Relaxed surfaces of NiWO4 (P2/c)

Miller indices refer to the conventional cell with roughly a = 4.6 Å, b = 5.7 Å, c = 4.9 Å, beta = 90.0°. A slab's termination, or an adsorbate's site, needn't be the most stable one. Unless it was free, the lattice is the bulk crystal's, which may come from another functional.

A (100) slab (8 Ni, 32 O and 8 W atoms), relaxed in r2SCAN+U:
48
Lattice="4.9181 0 0 0 5.6742 0 0 0 33.1828" pbc="T T F"
Ni 1.339 1.055 7.842
O 3.081 0.853 8.429
O 0.588 5.111 8.368
O 0.312 2.375 8.63
O 2.714 3.442 8.661
W 1.234 3.969 9.562
W 3.661 1.91 9.779
O 4.55 3.519 10.625
O 2.108 2.216 10.73
O 1.99 5.004 10.845
O 4.475 0.728 10.865
Ni 1.232 0.885 12.006
Ni 3.686 4.793 11.965
O 2.944 0.696 13.103
O 0.472 4.974 13.094
O 0.337 2.226 13.279
O 2.797 3.454 13.273
W 3.693 1.82 14.294
W 1.234 3.859 14.282
O 2.128 2.226 15.298
O 4.587 3.451 15.297
O 4.449 0.697 15.479
O 1.987 4.979 15.473
Ni 1.236 0.897 16.594
Ni 3.693 4.777 16.589
O 2.942 0.695 17.71
O 0.48 4.977 17.704
O 0.342 2.223 17.886
O 2.801 3.448 17.885
W 3.695 1.815 18.901
W 1.236 3.854 18.889
O 2.132 2.221 19.91
O 4.592 3.448 19.904
O 4.457 0.7 20.088
O 1.985 4.978 20.079
Ni 1.243 0.881 21.218
Ni 3.697 4.789 21.177
O 2.939 0.67 22.337
O 0.454 4.946 22.318
O 2.821 3.458 22.453
O 0.379 2.156 22.558
W 1.268 3.764 23.403
W 3.695 1.705 23.621
O 2.215 2.232 24.522
O 4.617 3.3 24.553
O 4.341 0.563 24.815
O 1.848 4.821 24.754
Ni 3.59 4.619 25.341

A (010) slab (12 Ni, 48 O and 12 W atoms), relaxed in r2SCAN+U with the first 36 atoms held:
72
Lattice="4.9181 0 0 -0.0055 9.2214 0 0 0 30.3699" pbc="T T F"
Ni 3.689 0 11.451
Ni 3.686 4.611 11.451
O 1.983 1.116 11.652
O 0.473 3.494 11.652
O 1.98 5.727 11.652
O 0.471 8.105 11.652
O 4.442 1.116 13.044
O 2.932 3.494 13.044
O 4.439 5.727 13.044
O 2.93 8.105 13.044
Ni 1.23 0 13.245
Ni 1.227 4.611 13.245
W 3.687 2.305 14.164
W 3.684 6.916 14.164
O 2.124 1.295 14.572
O 0.333 3.315 14.572
O 2.121 5.906 14.572
O 0.33 7.926 14.572
O 4.583 1.295 15.798
O 2.792 3.315 15.798
O 4.58 5.906 15.798
O 2.789 7.926 15.798
W 1.228 2.305 16.206
W 1.225 6.916 16.206
Ni 3.689 0 17.125
Ni 3.686 4.611 17.125
O 1.983 1.116 17.326
O 0.473 3.494 17.326
O 1.98 5.727 17.326
O 0.471 8.105 17.326
O 4.442 1.116 18.718
O 2.932 3.494 18.718
O 4.439 5.727 18.718
O 2.93 8.105 18.718
Ni 1.23 0 18.919
Ni 1.227 4.611 18.919
O 4.567 1.178 7.364
O 2.807 3.433 7.364
O 4.565 5.788 7.364
O 2.804 8.044 7.364
Ni 1.23 0 7.756
Ni 1.227 4.611 7.756
W 3.687 2.305 8.428
W 3.684 6.916 8.428
O 2.147 1.27 8.9
O 0.309 3.341 8.9
O 2.144 5.881 8.9
O 0.306 7.951 8.9
O 4.592 1.303 10.111
O 2.783 3.308 10.111
O 4.589 5.913 10.111
O 2.78 7.919 10.111
W 1.228 2.305 10.536
W 1.225 6.916 10.536
W 3.687 2.305 19.834
W 3.684 6.916 19.834
O 2.133 1.303 20.259
O 0.324 3.308 20.259
O 2.13 5.913 20.259
O 0.321 7.919 20.259
O 4.606 1.27 21.47
O 2.768 3.341 21.47
O 4.603 5.881 21.47
O 2.765 7.951 21.47
W 1.228 2.305 21.942
W 1.225 6.916 21.942
Ni 3.689 0 22.614
Ni 3.686 4.611 22.614
O 2.108 1.178 23.006
O 0.348 3.433 23.006
O 2.106 5.788 23.006
O 0.345 8.044 23.006
